Relaxed structures: Im-3m W(110) on Pm-3m ScPt(110)

9 cells of W(110) on 4 of ScPt(110), with [1-11] along [1-12]; the film is strained by −2.0% and −2.0% in the plane and +1.7% along its normal. The learned potential PET-MAD placed the film on the substrate, for up to three pairs of terminations. DFT then relaxed up to 6 Å on each side of the interface, with the rest of the substrate held and the rest of the film rigid, and the same atoms of each slab alone.

The interface (Pt20Sc20W54), relaxed in r2SCAN+rVV10:
94
Lattice="6.5641 4.6415 0 -6.5641 4.6415 0 0 0 36" pbc="T T F"
Sc -3.279 4.632 6.542
Sc 0.003 4.632 6.542
Sc 3.285 4.632 6.542
Sc 0.003 9.274 6.542
Pt -1.641 2.309 6.799
Pt 1.641 2.309 6.799
Pt -1.641 6.95 6.799
Pt 1.641 6.95 6.799
Pt -4.927 4.631 8.843
Pt -1.645 4.631 8.843
Pt 1.638 4.631 8.843
Pt 4.92 4.631 8.843
Sc 0 2.311 8.888
Sc -3.282 6.952 8.888
Sc 0 6.952 8.888
Sc 3.282 6.952 8.888
Sc 0 0 11.177
Pt -1.641 2.321 11.177
Pt 1.641 2.321 11.177
Sc -3.282 4.641 11.177
Sc 0 4.641 11.177
Sc 3.282 4.641 11.177
Pt -1.641 6.962 11.177
Pt 1.641 6.962 11.177
Pt 1.608 4.673 13.339
Pt -1.665 4.564 13.362
Pt -4.866 4.675 13.38
Sc 3.281 6.923 13.444
Sc 0.074 2.341 13.537
Pt 4.961 4.663 13.485
Sc -3.224 6.952 13.578
Sc 0.015 6.987 13.596
Sc 3.014 4.806 15.706
Sc 0.164 0.188 15.789
Pt -1.615 2.151 15.777
Sc -3.361 4.2 15.779
Sc -0.287 4.618 15.762
Pt -1.633 7.356 15.908
Pt 2.279 2.04 16.087
Pt 1.148 6.905 16.157
W -1.756 3.469 18.244
W -2.468 5.963 18.196
W -1.131 0.836 18.311
W 1.041 2.41 18.282
W 3.329 3.878 18.336
W -4.722 4.466 18.305
W 2.655 6.515 18.285
W -0.334 7.566 18.297
W 0.479 4.982 18.392
W 0.414 0.321 20.538
W 2.59 1.864 20.535
W 4.778 3.407 20.549
W -3.23 3.942 20.532
W -0.329 2.902 20.564
W 1.864 4.455 20.566
W -1.058 5.487 20.557
W 4.069 5.995 20.556
W 1.152 7.037 20.562
W -1.05 0.836 22.825
W 1.141 2.384 22.826
W -1.777 3.417 22.83
W 3.332 3.931 22.829
W -4.691 4.448 22.825
W 0.409 4.966 22.832
W -2.508 5.995 22.826
W 2.598 6.514 22.827
W -0.314 7.545 22.828
W 0.412 0.323 25.094
W 2.601 1.87 25.094
W -0.317 2.901 25.094
W 4.789 3.417 25.094
W -3.234 3.933 25.094
W 1.871 4.449 25.094
W -1.046 5.48 25.094
W 4.059 5.996 25.094
W 1.142 7.027 25.094
W -1.044 0.837 27.354
W 1.144 2.384 27.354
W -1.773 3.415 27.354
W 3.332 3.931 27.354
W -4.691 4.447 27.354
W 0.415 4.963 27.354
W -2.502 5.994 27.354
W 2.603 6.51 27.354
W -0.314 7.541 27.354
W 0.419 0.318 29.547
W 2.607 1.866 29.547
W -0.31 2.897 29.547
W 4.795 3.413 29.547
W -3.228 3.929 29.547
W 1.878 4.444 29.547
W -1.04 5.476 29.547
W 4.066 5.991 29.547
W 1.149 7.023 29.547

The strained slab of Im-3m W(110) alone (W54), relaxed in r2SCAN+rVV10:
54
Lattice="6.5641 4.6415 0 -6.5641 4.6415 0 0 0 25.6" pbc="T T F"
W -1.026 0.814 7.188
W 1.162 2.361 7.188
W -1.755 3.393 7.188
W 3.35 3.909 7.188
W -4.673 4.424 7.188
W 0.433 4.94 7.188
W -2.485 5.971 7.188
W 2.621 6.487 7.188
W -0.297 7.519 7.188
W -0.297 2.877 9.387
W -3.214 3.909 9.387
W 1.891 4.424 9.387
W -6.132 4.94 9.387
W -1.026 5.456 9.387
W 4.079 5.972 9.387
W -3.944 6.487 9.387
W 1.162 7.003 9.387
W -1.756 8.034 9.387
W -1.027 0.815 11.669
W 1.161 2.362 11.669
W -1.756 3.393 11.669
W 3.349 3.909 11.669
W -4.674 4.425 11.669
W 0.432 4.941 11.669
W -2.486 5.972 11.669
W 2.62 6.488 11.669
W -0.298 7.519 11.669
W -0.298 2.878 13.937
W -3.215 3.909 13.937
W 1.89 4.425 13.937
W -6.133 4.941 13.937
W -1.027 5.457 13.937
W 4.078 5.972 13.937
W -3.945 6.488 13.937
W 1.161 7.004 13.937
W -1.757 8.035 13.937
W -1.025 0.813 16.197
W 1.163 2.361 16.197
W -1.754 3.392 16.197
W 3.351 3.908 16.197
W -4.672 4.423 16.197
W 0.434 4.939 16.197
W -2.483 5.971 16.197
W 2.622 6.486 16.197
W -0.296 7.518 16.197
W -0.291 2.874 18.39
W -3.209 3.905 18.39
W 1.897 4.421 18.39
W -6.126 4.936 18.39
W -1.021 5.452 18.39
W 4.085 5.968 18.39
W -3.938 6.484 18.39
W 1.167 6.999 18.39
W -1.75 8.031 18.39
